Relaxed surfaces of LuIr4B4 (P42/nmc)

Miller indices refer to the conventional cell with roughly a = 5.4 Å, c = 7.3 Å. A slab's termination, or an adsorbate's site, needn't be the most stable one. Unless it was free, the lattice is the bulk crystal's, which may come from another functional.

A (001) slab (8 B, 8 Ir and 2 Lu atoms), relaxed in RPBE with the first 9 atoms held:
18
Lattice="5.4115 0 0 0 5.4115 0 0 0 21.622" pbc="T T F"
Lu 2.706 2.706 6.607
B 1.822 0 7.312
B 3.59 0 7.312
Ir 0 1.3 7.548
Ir 0 4.112 7.548
Ir 2.706 1.358 9.02
B 0.936 2.706 8.958
B 4.476 2.706 8.958
Ir 2.706 4.053 9.02
Lu 0 0 10.07
Ir 1.364 2.706 11.13
Ir 4.047 2.706 11.13
B 2.706 0.959 11.192
B 2.706 4.452 11.192
B 0 1.621 12.426
B 0 3.791 12.426
Ir 1.333 0 12.582
Ir 4.079 0 12.582

A (001) slab with C added as an adsorbate (8 B, 1 C, 8 Ir and 2 Lu atoms), relaxed in RPBE with the first 9 atoms held:
19
Lattice="5.4115 0 0 0 5.4115 0 0 0 21.622" pbc="T T F"
Lu 2.706 2.706 6.607
B 1.822 0 7.312
B 3.59 0 7.312
Ir 0 1.3 7.548
Ir 0 4.112 7.548
Ir 2.706 1.358 9.02
B 0.936 2.706 8.958
B 4.476 2.706 8.958
Ir 2.706 4.053 9.02
Lu 0.102 5.403 10.094
Ir 4.048 2.672 11.043
Ir 1.326 2.741 11.125
B 3.031 4.538 11.217
B 2.523 1.311 12.015
Ir 4.264 0.329 12.594
Ir 1.584 4.948 12.704
B 0.855 1.365 12.8
C 5.242 2.443 12.827
B 5.077 3.909 12.904

A (001) slab with C added as an adsorbate (8 B, 1 C, 8 Ir and 2 Lu atoms), relaxed in RPBE with the first 9 atoms held:
19
Lattice="5.4115 0 0 0 5.4115 0 0 0 21.622" pbc="T T F"
Ir 1.332 0 6.487
Ir 4.08 0 6.487
B 0 1.618 6.659
B 0 3.794 6.659
B 2.706 0.936 7.876
Ir 1.358 2.706 7.938
Ir 4.053 2.706 7.938
B 2.706 4.476 7.876
Lu 0 0 9.02
Ir 2.732 1.361 9.995
B 4.452 2.647 10.046
Ir 2.758 4.106 10.049
B 1.047 2.763 10.261
B 3.752 0.188 11.556
Ir 0.202 1.196 11.575
Ir 5.176 3.909 11.59
B 1.546 4.947 12.002
C 2.981 4.592 12.441
Lu 2.67 2.333 12.632

A (001) slab with C added as an adsorbate (8 B, 1 C, 8 Ir and 2 Lu atoms), relaxed in RPBE with the first 9 atoms held:
19
Lattice="5.4115 0 0 0 5.4115 0 0 0 21.622" pbc="T T F"
Ir 1.332 0 6.487
Ir 4.08 0 6.487
B 0 1.618 6.659
B 0 3.794 6.659
B 2.706 0.936 7.876
Ir 1.358 2.706 7.938
Ir 4.053 2.706 7.938
B 2.706 4.476 7.876
Lu 0 0 9.02
Ir 2.739 1.33 10.04
Ir 2.739 4.082 10.04
B 1.032 2.706 10.14
B 4.394 2.706 10.07
Ir 5.361 1.337 11.514
Ir 5.361 4.074 11.514
B 3.567 0 11.796
B 1.414 0 12.357
Lu 2.536 2.706 12.606
C 2.709 0 13.071

A (001) slab (8 B, 8 Ir and 2 Lu atoms), relaxed in RPBE with the first 9 atoms held:
18
Lattice="5.4115 0 0 0 5.4115 0 0 0 21.622" pbc="T T F"
Ir 1.332 0 6.487
Ir 4.08 0 6.487
B 0 1.618 6.659
B 0 3.794 6.659
B 2.706 0.936 7.876
Ir 1.358 2.706 7.938
Ir 4.053 2.706 7.938
B 2.706 4.476 7.876
Lu 0 0 9.02
Ir 2.705 1.329 10.028
Ir 2.705 4.082 10.028
B 0.986 2.706 10.136
B 4.424 2.706 10.136
Ir 5.411 1.306 11.546
Ir 5.411 4.106 11.546
B 1.819 0 11.774
B 3.591 0 11.774
Lu 2.704 2.705 12.456
